Relaxed structures from a DFT study of SiF3N(CH3)2 adsorbed on Si-terminated tetragonal WSi2(112)

They can include metastable forms and reference structures, such as a clean host or a free molecule. Learned potentials proposed many of the starting structures, and made any amorphous part.

A slab (C2F3H6NSi61W24), relaxed in rev-vdW-DF2 with the first 48 atoms held:
97
Lattice="12.8777 0 0 -3.2607 9.6582 0 0 0 27.5" pbc="T T F"
Si 3.079 3.092 6
Si 9.518 3.092 6
Si -0.154 6.311 6
Si 6.285 6.311 6
Si 3.051 9.531 6
Si 9.49 9.531 6
Si 5.51 2.3 6.67
Si 11.949 2.3 6.67
Si 2.276 5.519 6.67
Si 8.715 5.519 6.67
Si -0.957 8.739 6.67
Si 5.482 8.739 6.67
W 1.479 1.485 7.322
W 7.918 1.485 7.322
W 4.685 4.705 7.322
W 11.124 4.705 7.322
W 1.451 7.924 7.322
W 7.89 7.924 7.322
Si 3.887 0.671 7.973
Si 10.326 0.671 7.973
Si 0.654 3.89 7.973
Si 7.093 3.89 7.973
Si 3.86 7.109 7.973
Si 10.299 7.109 7.973
Si 3.085 3.098 8.643
Si 9.524 3.098 8.643
Si -0.148 6.317 8.643
Si 6.29 6.317 8.643
Si 3.057 9.537 8.643
Si 9.496 9.537 8.643
W 5.493 2.283 9.294
W 11.932 2.283 9.294
W 2.26 5.503 9.294
W 8.699 5.503 9.294
W -0.973 8.722 9.294
W 5.465 8.722 9.294
Si 1.462 1.468 9.946
Si 7.901 1.468 9.946
Si 4.668 4.688 9.946
Si 11.107 4.688 9.946
Si 1.435 7.907 9.946
Si 7.874 7.907 9.946
Si 3.893 0.676 10.616
Si 10.332 0.676 10.616
Si 0.66 3.896 10.616
Si 7.099 3.896 10.616
Si 3.866 7.115 10.616
Si 10.304 7.115 10.616
W 3.08 3.086 11.266
W 9.516 3.091 11.276
W -0.159 6.311 11.268
W 6.284 6.309 11.271
W 3.048 9.528 11.271
W 9.491 9.53 11.282
Si 11.941 2.306 11.847
Si 5.503 2.297 11.883
Si 2.276 5.519 11.881
Si 8.711 5.516 11.885
Si -0.96 8.732 11.887
Si 5.469 8.736 11.874
Si 1.48 1.462 12.741
Si 7.898 1.454 12.767
Si 4.668 4.673 12.766
Si 11.107 4.679 12.765
Si 1.436 7.893 12.759
Si 7.875 7.891 12.757
W 3.912 0.702 13.181
W 10.35 0.701 13.176
W 0.682 3.915 13.177
W 7.123 3.922 13.18
W 3.887 7.14 13.184
W 10.329 7.139 13.187
Si 3.088 3.055 13.876
Si 9.525 3.054 13.883
Si -0.146 6.267 13.876
Si 6.293 6.269 13.886
Si 3.055 9.493 13.886
Si 9.494 9.487 13.88
Si -0.731 2.187 14.37
Si 5.696 2.223 14.396
Si 2.444 5.446 14.386
Si 8.887 5.451 14.403
Si -0.759 8.648 14.403
Si 5.683 8.655 14.364
H 1.35 2.654 16.327
H -0.394 4.343 16.32
N -0.724 2.259 16.49
H 0.958 0.938 16.627
H 10.776 3.897 16.583
C 0.696 1.971 16.891
C -1.067 3.671 16.874
F 8.161 9.301 16.93
F 9.553 1.492 16.972
Si 11.051 1.13 17.289
H 0.826 2.138 17.971
H -0.931 3.812 17.957
F 11.252 1.296 18.855

A slab (C2F3H6NSi61W24), relaxed in rev-vdW-DF2 with the first 48 atoms held:
97
Lattice="12.8777 0 0 -3.2607 9.6582 0 0 0 27.5" pbc="T T F"
Si 3.079 3.092 6
Si 9.518 3.092 6
Si -0.154 6.311 6
Si 6.285 6.311 6
Si 3.051 9.531 6
Si 9.49 9.531 6
Si 5.51 2.3 6.67
Si 11.949 2.3 6.67
Si 2.276 5.519 6.67
Si 8.715 5.519 6.67
Si -0.957 8.739 6.67
Si 5.482 8.739 6.67
W 1.479 1.485 7.322
W 7.918 1.485 7.322
W 4.685 4.705 7.322
W 11.124 4.705 7.322
W 1.451 7.924 7.322
W 7.89 7.924 7.322
Si 3.887 0.671 7.973
Si 10.326 0.671 7.973
Si 0.654 3.89 7.973
Si 7.093 3.89 7.973
Si 3.86 7.109 7.973
Si 10.299 7.109 7.973
Si 3.085 3.098 8.643
Si 9.524 3.098 8.643
Si -0.148 6.317 8.643
Si 6.29 6.317 8.643
Si 3.057 9.537 8.643
Si 9.496 9.537 8.643
W 5.493 2.283 9.294
W 11.932 2.283 9.294
W 2.26 5.503 9.294
W 8.699 5.503 9.294
W -0.973 8.722 9.294
W 5.465 8.722 9.294
Si 1.462 1.468 9.946
Si 7.901 1.468 9.946
Si 4.668 4.688 9.946
Si 11.107 4.688 9.946
Si 1.435 7.907 9.946
Si 7.874 7.907 9.946
Si 3.893 0.676 10.616
Si 10.332 0.676 10.616
Si 0.66 3.896 10.616
Si 7.099 3.896 10.616
Si 3.866 7.115 10.616
Si 10.304 7.115 10.616
W 3.081 3.093 11.288
W 9.514 3.089 11.271
W -0.156 6.312 11.276
W 6.286 6.306 11.264
W 3.047 9.53 11.269
W 9.489 9.528 11.27
Si 2.27 5.525 11.85
Si 5.505 2.294 11.884
Si 11.937 2.295 11.88
Si 8.709 5.516 11.883
Si -0.962 8.736 11.886
Si 5.481 8.738 11.88
Si 4.686 4.685 12.742
Si 1.459 1.456 12.759
Si 7.903 1.453 12.758
Si 11.102 4.673 12.768
Si 1.434 7.905 12.764
Si 7.873 7.893 12.764
W 3.916 0.702 13.187
W 10.353 0.699 13.184
W 0.675 3.918 13.169
W 7.119 3.921 13.179
W 3.888 7.134 13.177
W 10.327 7.141 13.181
Si 3.074 3.056 13.894
Si 9.521 3.059 13.885
Si -0.148 6.284 13.873
Si 6.291 6.275 13.875
Si 3.061 9.485 13.88
Si 9.494 9.499 13.883
Si 5.705 2.213 14.39
Si 12.118 2.24 14.384
Si 2.444 5.432 14.379
Si 8.878 5.46 14.398
Si -0.826 8.704 14.406
Si 5.647 8.662 14.386
H 1.396 7.46 16.314
H 0.114 5.423 16.529
N 2.232 5.52 16.525
H 3.163 7.445 16.544
H 0.917 3.839 16.642
F 4.97 5.262 16.75
C 2.22 6.984 16.866
C 0.955 4.881 16.983
F 3.478 3.157 17.162
Si 3.602 4.721 17.305
H 2.071 7.119 17.948
H 0.874 4.934 18.081
F 3.545 5.059 18.854

A slab (C2F3H6NSi61W24), relaxed in rev-vdW-DF2 with the first 48 atoms held:
97
Lattice="12.8777 0 0 -3.2607 9.6582 0 0 0 27.5" pbc="T T F"
Si 3.079 3.092 6
Si 9.518 3.092 6
Si -0.154 6.311 6
Si 6.285 6.311 6
Si 3.051 9.531 6
Si 9.49 9.531 6
Si 5.51 2.3 6.67
Si 11.949 2.3 6.67
Si 2.276 5.519 6.67
Si 8.715 5.519 6.67
Si -0.957 8.739 6.67
Si 5.482 8.739 6.67
W 1.479 1.485 7.322
W 7.918 1.485 7.322
W 4.685 4.705 7.322
W 11.124 4.705 7.322
W 1.451 7.924 7.322
W 7.89 7.924 7.322
Si 3.887 0.671 7.973
Si 10.326 0.671 7.973
Si 0.654 3.89 7.973
Si 7.093 3.89 7.973
Si 3.86 7.109 7.973
Si 10.299 7.109 7.973
Si 3.085 3.098 8.643
Si 9.524 3.098 8.643
Si -0.148 6.317 8.643
Si 6.29 6.317 8.643
Si 3.057 9.537 8.643
Si 9.496 9.537 8.643
W 5.493 2.283 9.294
W 11.932 2.283 9.294
W 2.26 5.503 9.294
W 8.699 5.503 9.294
W -0.973 8.722 9.294
W 5.465 8.722 9.294
Si 1.462 1.468 9.946
Si 7.901 1.468 9.946
Si 4.668 4.688 9.946
Si 11.107 4.688 9.946
Si 1.435 7.907 9.946
Si 7.874 7.907 9.946
Si 3.893 0.676 10.616
Si 10.332 0.676 10.616
Si 0.66 3.896 10.616
Si 7.099 3.896 10.616
Si 3.866 7.115 10.616
Si 10.304 7.115 10.616
W 3.075 3.091 11.266
W 9.516 3.09 11.271
W -0.152 6.311 11.28
W 6.281 6.309 11.27
W 3.052 9.525 11.267
W 9.489 9.53 11.279
Si -0.964 8.745 11.85
Si 5.51 2.299 11.881
Si 11.943 2.297 11.884
Si 2.273 5.512 11.887
Si 8.703 5.515 11.881
Si 5.475 8.736 11.883
Si 1.455 7.904 12.74
Si 1.465 1.462 12.762
Si 7.901 1.454 12.768
Si 4.669 4.673 12.756
Si 11.103 4.672 12.759
Si 7.87 7.893 12.766
W 3.914 0.696 13.177
W 10.356 0.703 13.181
W 0.684 3.919 13.185
W 7.119 3.92 13.184
W 3.885 7.139 13.181
W 10.321 7.138 13.172
Si 3.086 3.044 13.877
Si 9.522 3.054 13.887
Si -0.149 6.27 13.866
Si 6.289 6.275 13.885
Si 3.061 9.497 13.878
Si 9.499 9.492 13.889
Si 5.66 2.237 14.387
Si 12.112 2.239 14.395
Si 2.482 5.419 14.404
Si 8.899 5.449 14.383
Si -0.761 8.629 14.376
Si 5.661 8.668 14.396
H 1.278 7.775 16.327
N -0.715 8.477 16.531
H -0.657 6.358 16.551
H -2.299 7.047 16.637
H 1.139 9.54 16.551
F 2.107 1.537 16.756
C 0.745 8.567 16.875
C -1.267 7.162 16.991
F -3.158 9.568 17.145
Si 1.654 0.135 17.304
H 0.889 8.434 17.957
H -1.22 7.088 18.089
F 1.981 0.099 18.856

A slab (C2F3H6NSi61W24), relaxed in rev-vdW-DF2 with the first 48 atoms held:
97
Lattice="12.8777 0 0 -3.2607 9.6582 0 0 0 27.5" pbc="T T F"
Si 3.079 3.092 6
Si 9.518 3.092 6
Si -0.154 6.311 6
Si 6.285 6.311 6
Si 3.051 9.531 6
Si 9.49 9.531 6
Si 5.51 2.3 6.67
Si 11.949 2.3 6.67
Si 2.276 5.519 6.67
Si 8.715 5.519 6.67
Si -0.957 8.739 6.67
Si 5.482 8.739 6.67
W 1.479 1.485 7.322
W 7.918 1.485 7.322
W 4.685 4.705 7.322
W 11.124 4.705 7.322
W 1.451 7.924 7.322
W 7.89 7.924 7.322
Si 3.887 0.671 7.973
Si 10.326 0.671 7.973
Si 0.654 3.89 7.973
Si 7.093 3.89 7.973
Si 3.86 7.109 7.973
Si 10.299 7.109 7.973
Si 3.085 3.098 8.643
Si 9.524 3.098 8.643
Si -0.148 6.317 8.643
Si 6.29 6.317 8.643
Si 3.057 9.537 8.643
Si 9.496 9.537 8.643
W 5.493 2.283 9.294
W 11.932 2.283 9.294
W 2.26 5.503 9.294
W 8.699 5.503 9.294
W -0.973 8.722 9.294
W 5.465 8.722 9.294
Si 1.462 1.468 9.946
Si 7.901 1.468 9.946
Si 4.668 4.688 9.946
Si 11.107 4.688 9.946
Si 1.435 7.907 9.946
Si 7.874 7.907 9.946
Si 3.893 0.676 10.616
Si 10.332 0.676 10.616
Si 0.66 3.896 10.616
Si 7.099 3.896 10.616
Si 3.866 7.115 10.616
Si 10.304 7.115 10.616
W 3.078 3.092 11.279
W 9.518 3.086 11.267
W -0.156 6.31 11.271
W 6.28 6.311 11.267
W 3.053 9.53 11.28
W 9.487 9.528 11.27
Si 5.502 2.306 11.85
Si 11.942 2.298 11.883
Si 2.271 5.517 11.884
Si 8.715 5.518 11.881
Si -0.969 8.735 11.881
Si 5.479 8.732 11.888
Si 7.922 1.465 12.74
Si 1.459 1.455 12.766
Si 4.67 4.681 12.762
Si 11.106 4.674 12.768
Si 1.431 7.892 12.759
Si 7.875 7.893 12.756
W 3.91 0.699 13.172
W 10.352 0.701 13.181
W 0.684 3.922 13.181
W 7.12 3.915 13.177
W 3.89 7.139 13.185
W 10.325 7.139 13.184
Si 3.088 3.053 13.889
Si 9.527 3.059 13.878
Si -0.15 6.274 13.887
Si 6.292 6.263 13.877
Si 3.057 9.49 13.865
Si 9.495 9.495 13.885
Si -0.751 2.23 14.396
Si 5.705 2.19 14.377
Si 2.441 5.459 14.395
Si 8.866 5.457 14.387
Si 5.688 8.638 14.404
Si -0.773 8.668 14.383
H 7.743 1.321 16.328
N 5.753 2.034 16.532
H 2.539 9.572 16.543
H 4.161 0.611 16.641
H 7.613 3.087 16.551
F 5.324 4.753 16.762
C 7.214 2.116 16.875
C 5.197 0.719 16.99
F 3.315 3.13 17.148
Si 4.867 3.351 17.308
H 7.357 1.983 17.958
H 5.249 0.642 18.088
F 5.194 3.311 18.859

A slab (C2F3H6NSi61W24), relaxed in rev-vdW-DF2 with the first 48 atoms held:
97
Lattice="12.8777 0 0 -3.2607 9.6582 0 0 0 27.5" pbc="T T F"
Si 3.079 3.092 6
Si 9.518 3.092 6
Si -0.154 6.311 6
Si 6.285 6.311 6
Si 3.051 9.531 6
Si 9.49 9.531 6
Si 5.51 2.3 6.67
Si 11.949 2.3 6.67
Si 2.276 5.519 6.67
Si 8.715 5.519 6.67
Si -0.957 8.739 6.67
Si 5.482 8.739 6.67
W 1.479 1.485 7.322
W 7.918 1.485 7.322
W 4.685 4.705 7.322
W 11.124 4.705 7.322
W 1.451 7.924 7.322
W 7.89 7.924 7.322
Si 3.887 0.671 7.973
Si 10.326 0.671 7.973
Si 0.654 3.89 7.973
Si 7.093 3.89 7.973
Si 3.86 7.109 7.973
Si 10.299 7.109 7.973
Si 3.085 3.098 8.643
Si 9.524 3.098 8.643
Si -0.148 6.317 8.643
Si 6.29 6.317 8.643
Si 3.057 9.537 8.643
Si 9.496 9.537 8.643
W 5.493 2.283 9.294
W 11.932 2.283 9.294
W 2.26 5.503 9.294
W 8.699 5.503 9.294
W -0.973 8.722 9.294
W 5.465 8.722 9.294
Si 1.462 1.468 9.946
Si 7.901 1.468 9.946
Si 4.668 4.688 9.946
Si 11.107 4.688 9.946
Si 1.435 7.907 9.946
Si 7.874 7.907 9.946
Si 3.893 0.676 10.616
Si 10.332 0.676 10.616
Si 0.66 3.896 10.616
Si 7.099 3.896 10.616
Si 3.866 7.115 10.616
Si 10.304 7.115 10.616
W 3.079 3.086 11.267
W 9.517 3.092 11.279
W -0.159 6.311 11.267
W 6.283 6.31 11.271
W 3.048 9.528 11.27
W 9.492 9.53 11.28
Si 11.941 2.306 11.849
Si 5.502 2.298 11.883
Si 2.276 5.518 11.881
Si 8.71 5.517 11.884
Si -0.96 8.732 11.888
Si 5.47 8.735 11.881
Si 1.483 1.465 12.74
Si 7.898 1.454 12.765
Si 4.668 4.673 12.768
Si 11.109 4.681 12.762
Si 1.436 7.892 12.756
Si 7.87 7.892 12.758
W 3.913 0.7 13.181
W 10.349 0.699 13.172
W 0.68 3.916 13.177
W 7.123 3.922 13.181
W 3.886 7.139 13.185
W 10.329 7.139 13.185
Si 3.089 3.058 13.878
Si 9.527 3.053 13.889
Si -0.147 6.262 13.878
Si 6.289 6.273 13.887
Si 3.055 9.493 13.885
Si 9.496 9.488 13.866
Si -0.73 2.186 14.375
Si 5.694 2.224 14.396
Si 2.431 5.453 14.387
Si 8.881 5.457 14.395
Si -0.747 8.635 14.404
Si 5.669 8.666 14.383
H 1.315 1.346 16.323
N -0.685 2.03 16.53
H 10.621 0.587 16.63
H 1.161 3.108 16.559
H 9.009 9.569 16.55
F -1.15 4.743 16.759
C 0.774 2.13 16.876
C 11.651 0.709 16.988
F 9.739 3.093 17.139
Si 11.287 3.335 17.304
H 0.919 1.991 17.957
H 11.693 0.636 18.087
F 11.61 3.3 18.856
